Relaxed point defects in Tl2Ag2GeTe4 (Ibam)

Each is one defect in a periodic cell, named by the atoms that it adds and removes. Nearby atoms may have rearranged, and its site needn't be the most stable one. Unless it was free, the lattice is the bulk crystal's, which may come from another functional.

One Ag vacancy (Ag11Ge6Te24Tl12), relaxed in r2SCAN+rVV10:
53
Lattice="0 12.7552 0 8.857 6.3776 -7.2877 -17.7141 -25.5105 0" pbc="T T T"
Tl -4.366 -4.792 -7.248
Tl 1.47 1.6 -7.131
Tl 1.499 8.093 -7.065
Tl 4.656 11.133 -7.052
Tl -7.371 -14.4 -7.047
Tl -7.435 -7.961 -7.036
Te -7.574 -4.964 -5.51
Te -4.198 -7.903 -5.364
Te 1.326 -1.398 -5.384
Te 1.553 5.002 -5.409
Te 4.743 14.182 -5.422
Te -7.344 -11.355 -5.328
Te -1.599 -4.918 -5.298
Te -4.451 -1.307 -5.294
Te -10.302 -7.731 -5.224
Te -1.436 1.513 -5.203
Te 4.39 7.808 -5.199
Te -10.356 -14.51 -5.059
Ag -5.858 -3.482 -3.957
Ag 2.996 2.941 -3.888
Ag -5.918 -9.345 -3.751
Ge -11.709 -12.806 -3.68
Ag 2.942 9.828 -3.688
Ag -8.857 -9.723 -3.644
Ge -2.927 -6.419 -3.647
Ge -8.857 -6.232 -3.644
Ag -2.942 -2.927 -3.6
Ge -6.005 -0.051 -3.608
Ge 0 0.013 -3.644
Ag 0 3.491 -3.644
Ge 2.927 6.336 -3.641
Ag 0 9.38 -3.644
Ag -11.796 -9.345 -3.537
Ag -2.996 2.941 -3.399
Ag -11.856 -16.237 -3.331
Te -7.358 -1.755 -2.228
Te -7.412 -7.731 -2.064
Te -4.39 -4.947 -2.089
Te 1.436 1.513 -2.084
Te -13.263 -14.062 -1.994
Te -10.37 -11.355 -1.959
Te 1.599 7.837 -1.99
Te -13.516 -20.658 -1.924
Te -1.326 -1.398 -1.903
Te -4.743 1.426 -1.866
Te -1.553 5.002 -1.879
Te -10.14 -4.964 -1.778
Tl -10.279 -7.961 -0.251
Tl -10.343 -14.4 -0.241
Tl -4.656 -1.622 -0.236
Tl -1.47 1.6 -0.157
Tl -1.499 8.093 -0.223
Tl -13.349 -17.547 -0.04
